Relaxed surfaces of LaScO3 (Pnma)

Miller indices refer to the conventional cell with roughly a = 5.8 Å, b = 8.1 Å, c = 5.7 Å. A slab's termination, or an adsorbate's site, needn't be the most stable one. Unless it was free, the lattice is the bulk crystal's, which may come from another functional.

A (100) slab (12 La, 36 O and 12 Sc atoms), relaxed in r2SCAN with the first 24 atoms held:
60
Lattice="5.6781 0 0 0 8.0973 0 0 0 32.496" pbc="T T F"
O 4.518 0.422 13.085
O 4.518 3.626 13.085
O 1.679 4.471 13.616
O 1.679 7.675 13.616
La 2.901 2.024 14.545
O 5.122 6.073 14.613
Sc 0 0 14.799
Sc 0 4.049 14.799
O 0.556 2.024 14.985
La 2.777 6.073 15.053
O 3.999 0.422 15.982
O 3.999 3.626 15.982
O 1.16 4.471 16.514
O 1.16 7.675 16.514
La 5.616 2.024 17.443
O 3.395 6.073 17.511
Sc 2.839 0 17.697
Sc 2.839 4.049 17.697
O 2.283 2.024 17.883
La 0.062 6.073 17.951
O 4.518 0.422 18.88
O 4.518 3.626 18.88
O 1.679 4.471 19.411
O 1.679 7.675 19.411
O 1.945 4.171 8.13
O 1.945 7.975 8.13
La 2.73 2.024 8.831
O 5.177 6.073 8.767
O 0.387 2.024 9.124
Sc 0.169 4.144 9.065
Sc 0.169 8.002 9.065
La 2.872 6.073 9.166
O 4.041 0.394 10.161
O 4.041 3.654 10.161
O 1.119 4.444 10.785
O 1.119 7.702 10.785
La 5.576 2.024 11.61
O 3.393 6.073 11.705
Sc 2.863 4.058 11.88
Sc 2.863 8.088 11.88
O 2.302 2.024 12.001
La 0.053 6.073 12.194
La 2.892 2.024 20.302
O 5.141 6.073 20.495
Sc 0.024 0.009 20.616
Sc 0.024 4.039 20.616
O 0.554 2.024 20.791
La 2.737 6.073 20.886
O 3.958 0.396 21.711
O 3.958 3.653 21.711
O 1.202 4.443 22.335
O 1.202 7.703 22.335
La 0.033 2.024 23.33
Sc 3.008 0.096 23.431
Sc 3.008 3.953 23.431
O 3.226 6.073 23.372
O 2.338 2.024 23.728
La 5.569 6.073 23.665
O 4.784 0.122 24.366
O 4.784 3.926 24.366
